Relaxed point defects in Ga2O3 (R-3c)

Each is one defect in a periodic cell, named by the atoms that it adds and removes. Nearby atoms may have rearranged, and its site needn't be the most stable one. Unless it was free, the lattice is the bulk crystal's, which may come from another functional.

One O vacancy (Ga32O47), relaxed in HSE06:
79
Lattice="4.9813 8.6279 0 4.9813 -8.6279 0 0 23.0077 -8.9606" pbc="T T T"
Ga 4.988 17.25 -8.665
Ga 7.459 21.534 -8.677
Ga 2.494 21.567 -8.67
Ga 4.978 25.891 -8.663
O 8.183 23.125 -7.859
O 3.263 25.743 -7.869
O 5.748 12.839 -7.809
O 5.947 15.787 -7.815
O 3.256 17.118 -7.827
O 0.768 18.832 -7.836
O 5.744 18.809 -7.835
O 3.476 20.128 -7.847
O 8.458 20.125 -7.825
O 5.737 21.435 -7.846
O 3.251 23.117 -7.837
O 5.965 24.451 -7.84
Ga 4.896 14.379 -7.088
Ga 7.487 18.624 -7.022
Ga 2.502 18.7 -7.012
Ga 4.986 23.013 -7.018
Ga 4.991 11.498 -6.421
Ga 2.482 15.835 -6.42
Ga 4.992 20.132 -6.425
Ga 7.384 15.59 -6.25
O 4.248 7.055 -5.595
O 6.728 8.775 -5.599
O 4.011 10.062 -5.6
O 6.731 11.431 -5.601
O 4.269 13.107 -5.599
O 1.539 14.38 -5.6
O 4.269 15.653 -5.602
O 6.731 17.329 -5.6
O 4.011 18.698 -5.601
O 6.728 19.984 -5.602
O 4.248 21.705 -5.606
Ga 7.384 13.169 -4.951
Ga 4.992 8.628 -4.776
Ga 2.482 12.925 -4.781
Ga 4.991 17.262 -4.78
Ga 4.986 5.746 -4.183
Ga 2.502 10.06 -4.188
Ga 7.487 10.136 -4.178
Ga 4.896 14.38 -4.113
O 5.965 4.309 -3.361
O 3.251 5.643 -3.363
O 5.737 7.325 -3.355
O 3.476 8.632 -3.353
O 8.458 8.635 -3.376
O 0.768 9.928 -3.365
O 5.744 9.951 -3.366
O 3.256 11.642 -3.374
O 5.947 12.973 -3.386
O 5.748 15.921 -3.392
O 3.263 3.016 -3.332
O 8.183 5.634 -3.341
Ga 4.978 2.869 -2.537
Ga 2.494 7.193 -2.531
Ga 7.459 7.225 -2.524
Ga 4.988 11.51 -2.536
Ga 2.508 4.297 -1.996
Ga 4.972 0.007 -1.946
Ga 7.458 4.321 -1.936
Ga 4.986 8.637 -1.942
O 4.008 -1.445 -1.135
O 1.74 -0.114 -1.112
O 6.708 -0.139 -1.136
O 4.234 1.558 -1.115
O 9.2 1.565 -1.113
O 1.503 2.876 -1.12
O 6.497 2.876 -1.12
O 4.234 4.194 -1.125
O 9.2 4.187 -1.127
O 1.74 5.866 -1.128
O 6.708 5.891 -1.104
O 4.008 7.197 -1.105
Ga 4.986 -2.885 -0.299
Ga 7.458 1.431 -0.304
Ga 4.972 5.745 -0.294
Ga 2.508 1.455 -0.244
